Relaxed structures: amorphous W68Y20Al12

A learned potential made each cell by melting and quenching, and DFT then relaxed it at 0 K.

A cell of the glass, with its volume free (12 Al, 68 W and 20 Y atoms), relaxed in r2SCAN:
100
Lattice="12.3806 0 0 0 12.3806 0 0 0 12.3806" pbc="T T T"
W 0.154 7.402 0.082
Al 0.689 11.673 0.213
W 7.459 1.368 0.386
W 9.94 2.781 0.61
Y 8.074 10.287 0.614
W 9.864 7.399 0.665
W 2.807 0.714 0.816
W 5.298 11.643 0.771
W 6.404 4.332 1.009
W 7.12 7.018 1.034
Al 3.768 4.551 1.341
Al 4.333 7.109 1.441
W 12.136 4.509 1.525
Y 2.561 9.676 1.454
W 5.011 2.086 1.729
W 9.379 5.096 1.718
W 12.062 1.307 1.856
W 1.847 2.922 1.945
W 1.754 6.465 1.885
W 9.356 0.664 2.198
Y 11.506 10.032 2.287
W 11.728 6.771 2.715
W 7.606 2.777 2.769
W 1.448 12.032 2.889
W 6.734 12.331 2.935
Y 5.685 9.373 3.077
W 7.363 5.483 3.312
W 3.936 0.092 3.428
Y 9.079 8.03 3.622
W 8.8 10.913 3.558
Y 10.457 3.131 3.853
Al 11.065 0.036 4.041
Al 3.509 2.789 4.016
Y 4.595 5.559 4.021
Y 2.117 8.359 4.285
Y 1.049 4.968 4.484
W 5.866 1.969 4.558
Y 1.021 1.707 4.887
Y 8.493 0.825 5.444
Al 11.829 7.79 5.373
W 7.387 9.906 5.437
W 7.059 6.847 5.49
W 7.206 4.03 5.568
Y 9.865 5.52 5.749
W 3.241 11.132 5.653
W 5.714 11.814 5.665
Y 0.462 11.006 5.766
W 3.716 1.134 6.389
W 4.792 3.606 6.414
Al 2.973 6.348 6.425
Y 10.031 10.306 6.609
Al 11.164 0.958 6.829
Y 4.942 8.906 6.796
W 12 3.526 6.999
W 2.376 3.806 7.226
W 5.349 5.945 7.23
W 0.557 5.829 7.363
Al 9.385 3.009 7.502
Y 1.414 8.703 7.631
Al 10.843 7.249 7.816
W 7.357 11.159 7.841
W 1.127 1.474 7.882
Y 7.979 8.091 7.976
Y 6.625 1.881 8.059
W 2.336 11.57 8.378
W 4.923 11.798 8.437
Al 9.427 0.404 8.737
Y 7.591 5.091 8.815
W 12.167 11.746 8.882
W 3.651 1.978 8.988
W 10.781 4.796 9.009
Al 11.296 9.311 9.114
W 2.78 6.25 9.198
W 4.496 4.436 9.355
W 3.674 9.505 9.467
W 1.242 3.945 9.645
W 5.273 7.335 9.566
W 11.447 2.286 9.682
W 0.266 6.883 9.891
W 8.919 10.236 9.927
W 6.23 10.021 10.133
W 8.836 2.644 10.432
W 10.042 7.232 10.429
W 7.375 0.081 10.485
W 1.674 0.811 10.476
W 1.01 9.87 10.637
W 6.255 3.061 11.034
W 7.485 7.707 10.964
W 4.844 0.841 11.063
W 3.298 11.057 11.332
W 2.759 7.806 11.361
W 11.264 4.849 11.494
W 5.148 5.816 11.547
Y 10.394 0.1 11.638
W 3.364 3.001 11.578
W 8.389 5.102 11.675
W 10.992 9.398 11.676
W 1.845 5.17 11.889
W 0.476 2.543 12.017
W 5.136 8.988 12.229

A cell of the glass, with its volume free (12 Al, 68 W and 20 Y atoms), relaxed in r2SCAN:
100
Lattice="12.4197 0 0 0 12.4197 0 0 0 12.4197" pbc="T T T"
W 9.866 1.08 0.012
Al 3.166 9.914 0.042
W 7.92 2.83 0.259
W 3.313 2.856 0.305
Y 6.166 9.809 0.483
W 8.844 11.169 0.679
W 0.377 1.647 0.927
W 1.825 7.349 0.924
W 4.656 0.02 1.033
Al 1.177 4.387 1.112
W 11.526 11.797 1.072
Al 6.314 6.997 1.308
W 3.76 5.521 1.595
W 7.331 0.66 1.672
Y 11.557 8.668 1.656
W 5.435 2.966 1.917
Al 7.606 4.816 1.931
Y 10.555 5.032 1.915
W 1.568 11.194 1.919
W 2.628 1.149 2.366
W 4.034 8.124 2.378
Y 8.647 8.232 2.775
Y 9.989 1.972 2.963
W 4.056 10.767 3.03
W 6.771 10.917 3.115
W 3.142 3.59 3.244
W 1.659 8.93 3.213
W 9.597 11.291 3.188
W 5.593 5.605 3.421
Al 0.541 2.814 3.497
W 12.413 0.18 3.596
W 5.179 0.977 3.611
Y 0.651 6.033 3.644
W 7.199 2.91 3.922
W 6.009 8.406 4.111
W 11.896 10.194 4.101
W 7.756 0.316 4.63
W 3.346 6.274 4.758
W 2.966 1.314 4.973
Al 1.949 11.153 5.047
W 4.949 3.676 5.122
Y 8.196 5.495 5.184
W 3.756 8.94 5.165
Al 10.334 0.241 5.455
W 1.976 3.721 5.618
Y 10.886 7.862 5.619
W 4.773 11.433 5.666
W 1.263 8.487 5.792
Y 8.118 9.829 5.791
Y 11.17 3.973 5.865
W 0.457 1.375 6.103
W 5.373 6.559 6.136
W 6.019 1.344 6.305
W 8.508 2.371 6.263
W 1.056 5.986 6.662
Al 5.494 9.195 7.254
Y 12.085 10.939 7.285
W 3.809 2.157 7.373
W 3.582 4.846 7.371
W 2.283 0.073 7.504
W 6.2 4.029 7.487
W 2.832 9.939 7.507
W 3.323 7.433 7.622
W 10.733 1.722 7.771
Y 8.382 12.232 7.874
W 1.356 2.964 8.16
W 8.884 4.096 8.19
Y 7.545 6.929 8.239
W 4.853 11.76 8.282
Al 0.74 8.247 8.401
Y 10.806 6.51 8.491
Al 9.885 9.37 8.562
W 6.08 1.563 9.062
W 1.654 5.535 9.14
W 11.462 3.754 9.356
W 4.726 6.085 9.594
Y 7.224 9.989 9.683
W 4.044 3.638 9.791
W 3.149 1.234 9.922
W 4.577 9.008 9.897
W 2.43 10.961 9.886
W 9.221 2.099 10.032
W 6.898 3.918 10.013
Y 12.318 0.733 10.087
W 2.361 7.932 10.406
Al 9.802 11.521 10.46
W 4.832 11.696 10.877
W 1.329 3.155 10.985
Al 6.619 7.273 11.073
W 7.364 0.153 11.208
Y 0.09 9.885 11.225
Y 8.989 5.343 11.374
W 2.751 5.324 11.493
Y 12.203 6.173 11.461
Y 9.371 8.541 11.602
W 5.537 1.935 11.672
W 11.144 3.225 11.891
W 2.131 0.055 12.054
W 4.246 7.414 12.119
W 5.567 4.787 12.162

A cell of the glass, with its volume free (12 Al, 68 W and 20 Y atoms), relaxed in r2SCAN:
100
Lattice="12.4409 0 0 0 12.4409 0 0 0 12.4409" pbc="T T T"
W 7.21 8.543 0.145
Al 8.943 10.54 0.234
W 4.027 0.97 0.284
W 2.238 8.139 0.341
W 11.443 10.523 0.763
W 4.703 9.165 1.035
W 4.055 3.754 1.116
W 8.074 5.98 1.13
W 6.627 1.855 1.169
W 1.529 5.769 1.368
W 9.539 0.502 1.532
Al 12.111 8.11 1.744
W 8.781 3.133 1.818
W 12.185 0.371 1.905
Y 10.942 5.459 1.893
Y 1.824 10.577 1.987
W 3.835 6.508 2.052
W 9.108 8.213 2.168
W 4.768 11.767 2.207
W 2.336 1.277 2.268
W 7.009 10.275 2.338
W 6.315 7.451 2.418
W 6.126 4.485 2.459
W 4.881 1.985 3.123
W 7.399 0.32 3.187
Y 0.484 3.422 3.359
W 3.341 4.385 3.525
Y 9.877 10.777 3.689
W 8.119 5.605 3.777
W 10.198 1.392 3.931
Y 4.242 9.164 3.924
Y 1.542 6.945 4.097
W 3.049 12.286 4.247
W 0.375 0.587 4.441
W 7.721 2.669 4.372
W 7.674 8.426 4.387
Al 10.201 4.043 4.472
W 5.261 6.301 4.534
Y 10.587 7.174 4.657
Y 0.372 10.135 5.023
W 6.544 10.807 4.961
W 3.044 2.242 5.112
W 5.525 3.714 5.245
W 5.523 0.932 5.542
W 8.191 0.131 5.935
W 5.892 8.355 6.246
W 8.274 4.419 6.293
Y 2.996 5.124 6.443
W 10.889 12.342 6.427
W 9.77 2.252 6.503
Y 3.718 10.665 6.608
Y 0.424 2.747 6.73
Al 8.327 6.982 6.652
W 5.986 5.569 7.035
Al 1.064 12.201 6.994
Y 9.522 9.645 7.096
W 7.183 2.359 7.377
Y 11.263 5.553 7.355
W 3.19 1.162 7.498
Al 6.804 10.398 7.666
W 3.915 7.976 7.925
W 4.78 3.07 8.084
Y 0.299 8.609 8.102
W 5.731 0.325 8.188
W 6.641 7.679 8.644
Al 11.128 1.421 8.789
Al 1.682 6.052 8.895
W 11.898 11.361 8.968
Y 8.688 12.349 9.06
W 2.128 10.988 9.227
W 2.565 3.544 9.253
Y 9.288 3.57 9.336
W 6.668 4.654 9.316
Al 9.59 7.384 9.322
W 4.352 5.836 9.356
W 4.717 10.369 9.363
W 1.147 1.21 9.527
Al 12.368 3.72 9.649
W 3.668 0.874 10.118
W 2.572 8.312 10.102
W 7.861 9.394 10.139
W 6.422 1.912 10.242
W 10.494 9.776 10.394
W 7.518 6.559 10.87
W 4.541 3.509 10.962
W 5.028 8.318 10.954
Y 12.328 6.578 11.141
W 0.606 9.808 11.283
W 10.956 12.226 11.397
W 2.94 5.817 11.602
Al 8.557 1.482 11.719
Al 9.688 5.164 11.705
W 3.366 10.683 11.753
Y 6.303 11.624 11.794
W 1.194 12.332 11.827
W 7.199 3.898 12.022
Y 1.659 2.962 12.183
W 9.802 7.909 12.157
Y 11.162 2.601 12.372
W 5.428 6.105 12.416

A cell of the glass, with its volume free (12 Al, 68 W and 20 Y atoms), relaxed in r2SCAN:
100
Lattice="12.4306 0 0 0 12.4306 0 0 0 12.4306" pbc="T T T"
W 4.732 10.163 0.084
W 2.498 5.624 0.166
W 1.972 8.208 0.231
W 11.059 1.303 0.265
W 11.966 9.415 0.364
W 7.79 4.454 0.594
W 3.41 2.807 0.666
W 9.988 11.227 0.777
W 8.453 1.236 1.011
W 5.554 0.558 1.139
W 4.311 7.434 1.139
W 6.924 8.982 1.063
W 2.887 0.159 1.345
Al 0.067 6.55 1.337
W 0.16 11.791 1.387
W 5.96 3.066 1.74
Y 10.958 3.905 1.82
Y 9.734 8.153 1.766
W 0.87 1.886 1.881
W 6.544 6.479 1.906
Al 2.81 9.95 2.069
W 1.542 4.399 2.313
W 4.09 4.838 2.437
W 0.381 8.957 2.703
Al 8.426 3.089 2.856
Al 8.9 5.637 2.922
W 2.293 7.068 2.922
Y 7.884 11.151 2.867
W 5.398 9.063 3.067
W 4.581 11.689 3.18
W 10.91 10.511 3.277
W 3.59 2.086 3.499
Y 10.557 1.013 3.584
W 4.552 6.714 4.141
Y 1.241 12.185 4.142
Y 12.165 6.001 4.275
Y 6.786 1.304 4.36
W 0.67 2.989 4.353
Y 6.491 4.595 4.52
Y 8.216 8.223 4.695
W 3.01 4.413 5.016
Y 3.088 9.593 5.017
W 6.055 10.747 5.215
Y 9.888 4.018 5.437
W 4.052 0.196 5.565
Y 12.328 8.788 5.557
W 11.176 11.543 5.937
W 8.526 11.549 5.972
W 5.568 8.117 6.071
Al 2.527 6.833 6.234
W 2.085 1.954 6.296
W 4.803 2.623 6.329
W 11.907 1.588 6.673
Al 0.571 4.339 6.718
W 4.949 5.511 6.821
W 9.246 1.416 6.929
W 1.925 11.538 7.066
W 6.388 0.629 7.295
Al 9.756 9.574 7.338
W 7.074 3.613 7.489
W 7.023 9.627 7.519
W 4.657 10.773 7.492
Al 3.146 3.855 7.882
Y 7.762 6.675 8.015
W 2.224 9.012 8.013
W 12.242 10.248 8.121
W 3.595 1.014 8.338
Y 11.58 7.238 8.302
W 4.688 7.979 8.472
Y 10.25 4.072 8.586
W 10.492 12.16 8.56
W 1.012 2.644 8.82
Al 8.037 11.547 8.829
W 8.08 1.804 9.222
W 5.335 2.712 9.335
W 1.279 0.074 9.381
W 5.037 5.396 9.37
Y 2.051 6.082 9.429
W 3.443 10.77 9.722
W 11.245 1.72 9.913
W 5.822 12.418 9.924
W 6.081 9.885 10.108
W 7.346 4.36 10.242
W 0.856 9.247 10.224
W 3.025 3.276 10.478
Y 9.584 9.454 10.485
W 3.668 8.235 10.781
Al 9.25 0.189 10.982
W 11.778 11.574 10.964
W 3.69 0.703 11.182
Al 12.37 7.055 11.257
Y 6.601 7.254 11.253
W 9.354 2.941 11.445
Y 0.17 3.966 11.533
Y 9.651 6.04 11.609
W 1.168 1.164 11.748
W 6.582 2.072 11.664
W 2 10.873 11.925
W 4.969 4.84 12.064
Al 7.302 11.365 12.176

A cell of the glass, with its volume free (12 Al, 68 W and 20 Y atoms), relaxed in r2SCAN:
100
Lattice="12.3862 0 0 0 12.3862 0 0 0 12.3862" pbc="T T T"
W 3.196 0.514 0.007
Y 11.586 5.138 0.034
Y 4.91 3.272 0.09
Y 8.671 6.583 0.15
Al 11.598 8.172 0.131
W 3.788 8.147 0.183
W 7.535 11.299 0.388
W 0.244 0.275 0.563
W 8.77 3.485 0.825
Al 4.861 10.468 1.12
W 9.569 0.858 1.268
W 1.474 6.919 1.46
W 1.861 4.313 1.566
W 4.137 5.921 1.61
Al 8.29 9.046 1.65
W 6.082 7.665 1.695
Y 10.728 10.592 1.74
W 2.165 1.836 2.041
W 11.442 2.789 1.977
W 1.073 9.331 2.116
Y 5.575 0.949 2.234
W 2.225 11.645 2.221
W 6.865 4.813 2.386
W 10.835 7.549 2.588
W 9.799 4.862 2.714
W 3.496 8.454 3.04
Al 8.149 11.569 2.968
W 4.149 3.705 3.124
W 12.319 5.322 3.239
W 8.25 6.926 3.325
W 6.374 9.623 3.514
Y 8.645 2.057 3.724
Al 4.218 11.026 3.722
Y 11.916 0.432 3.876
W 2.632 5.659 3.889
W 1.206 3.129 4.087
W 0.86 7.665 4.231
W 8.979 9.163 4.326
Al 2.649 0.647 4.407
Y 5.67 6.599 4.56
W 11.474 9.566 4.66
W 11.034 3.512 4.88
W 6.05 3.346 5.025
W 8.362 4.682 5.091
Y 1.806 10.352 5.282
W 9.315 11.598 5.395
W 3.421 2.754 5.499
Y 10.587 6.543 5.498
W 4.779 9.452 5.716
Y 6.16 12.374 5.665
W 3.041 7.462 5.879
W 7.286 9.471 6.306
Y 0.907 5.095 6.412
W 4.009 5.023 6.539
W 10.263 1.587 6.642
W 11.487 11.257 6.82
Y 0.833 1.513 6.893
W 7.761 2.218 6.868
W 8.068 6.981 6.882
Al 9.788 9.146 6.955
W 6.581 4.802 7.203
Y 0.351 8.378 7.386
W 5.001 2.537 7.578
W 5.492 7.413 7.56
Y 3.428 12.224 7.593
W 9.085 4.348 7.825
W 8.64 11.669 7.83
Al 3.235 9.191 8.069
W 5.856 10.246 8.249
Al 2.581 3.602 8.415
W 2.862 6.465 8.396
W 6.238 0.543 8.834
W 0.873 10.915 8.896
W 11.323 0.363 9.057
Y 11.859 3.561 9.111
W 7.873 8.806 9.126
W 9.1 1.694 9.216
Al 10.446 10.175 9.194
W 4.842 4.877 9.326
Y 10.344 6.943 9.43
W 6.836 3.145 9.588
W 7.322 6.146 9.564
W 3.859 1.845 9.987
W 4.684 7.699 10.048
W 7.721 11.279 10.233
W 1.374 0.568 10.353
Y 4.179 10.747 10.5
W 9.064 4.193 10.553
Y 1.447 8.209 10.593
Y 2.559 5.306 11.172
W 12.053 10.604 11.222
W 10.02 12.139 11.326
W 5.675 0.547 11.506
Al 9.352 9.487 11.503
W 10.909 2.234 11.594
W 6.587 8.788 11.599
W 7.917 1.653 11.666
W 5.77 6.011 11.733
W 1.204 2.576 11.979
Al 2.034 10.513 12.297

A cell of the glass, with its volume free (12 Al, 68 W and 20 Y atoms), relaxed in r2SCAN:
100
Lattice="12.4788 0 0 0 12.4788 0 0 0 12.4788" pbc="T T T"
Y 7.561 9.373 0
Al 10.137 7.607 0.082
W 1.107 1.39 0.191
W 2.192 6.979 0.185
W 12.428 5.806 0.488
W 2.975 11.811 0.633
W 9.747 11.741 0.701
Y 9.699 4.59 0.925
Y 8.202 1.712 1.123
W 0.061 8.522 1.158
W 12.476 11.405 1.156
W 4.509 7.693 1.255
W 3.379 1.866 1.548
W 11.426 2.015 1.696
W 3.575 4.811 1.797
W 5 10.266 1.754
W 6.007 5.817 1.888
W 1.226 3.511 1.97
W 2.446 9.32 2.096
W 10.131 9.605 2.058
W 8.397 6.919 2.212
W 7.707 11.23 2.446
W 5.452 0.271 2.497
W 11.001 7.126 2.612
W 1.05 0.643 2.78
W 1.924 6.488 2.934
W 6.928 8.814 3.04
Al 7.593 4.138 3.052
W 5.265 2.743 3.206
W 11.873 4.781 3.245
W 0.154 10.216 3.506
W 2.981 11.715 3.46
Y 10.375 12.412 3.619
W 9.865 2.941 3.686
W 4.556 7.696 3.935
Al 7.651 1.249 4.062
W 4.563 5.002 4.236
W 9.636 5.469 4.349
W 12.39 2.381 4.386
W 4.972 10.31 4.441
W 3.007 1.959 4.47
W 7.106 6.371 4.556
W 1.728 4.434 4.743
Al 2.38 9.215 4.747
Y 9.432 8.57 4.845
W 5.238 0.571 5.143
W 7.411 11.199 5.076
Y 12.461 7.278 5.251
W 0.702 0 5.377
W 2.892 6.566 5.754
Y 6.92 3.464 5.942
Al 11.033 10.848 5.886
W 6.603 8.582 6.002
W 11.493 4.396 6.063
W 3.206 11.609 6.192
Y 10.551 1.693 6.646
W 5.429 6.189 6.556
Al 3.738 3.925 6.677
W 1.292 2.399 6.761
W 1.004 10.261 6.828
W 3.914 8.743 6.875
W 8.373 10.145 7.212
W 5.605 10.798 7.161
W 1.295 5.155 7.292
Y 8.776 6.091 7.381
Al 11.155 8.947 7.538
Y 7.508 0.561 7.795
W 1.403 7.84 7.927
Y 4.225 1.263 8.045
W 1.288 0.026 8.21
W 11.661 6.483 8.344
W 3.573 6.079 8.553
W 11.923 3.924 8.685
Y 10.888 11.845 8.836
Y 5.809 4.124 9.095
Y 5.865 7.946 9.175
W 2.59 3.627 9.263
Y 3.533 10.841 9.433
W 0.499 9.886 9.475
Al 6.887 10.692 9.547
Y 9.379 8.616 9.754
W 0.621 1.918 9.903
Y 9.234 2.938 9.941
W 1.101 5.57 10.197
W 2.695 7.934 10.168
Al 10.621 5.626 10.631
Al 8.693 12.136 10.801
W 12.359 7.761 10.913
W 0.839 11.973 10.946
Al 3.193 1.288 11.016
W 4.101 5.729 11.34
W 11.954 3.447 11.61
Y 7.361 6.04 11.596
W 11.001 0.997 11.728
Al 4.46 9.417 11.747
W 11.129 10.158 11.72
W 2.358 3.831 11.93
W 1.692 9.694 11.933
Y 5.829 12.328 11.935
Y 5.484 3.253 12.356
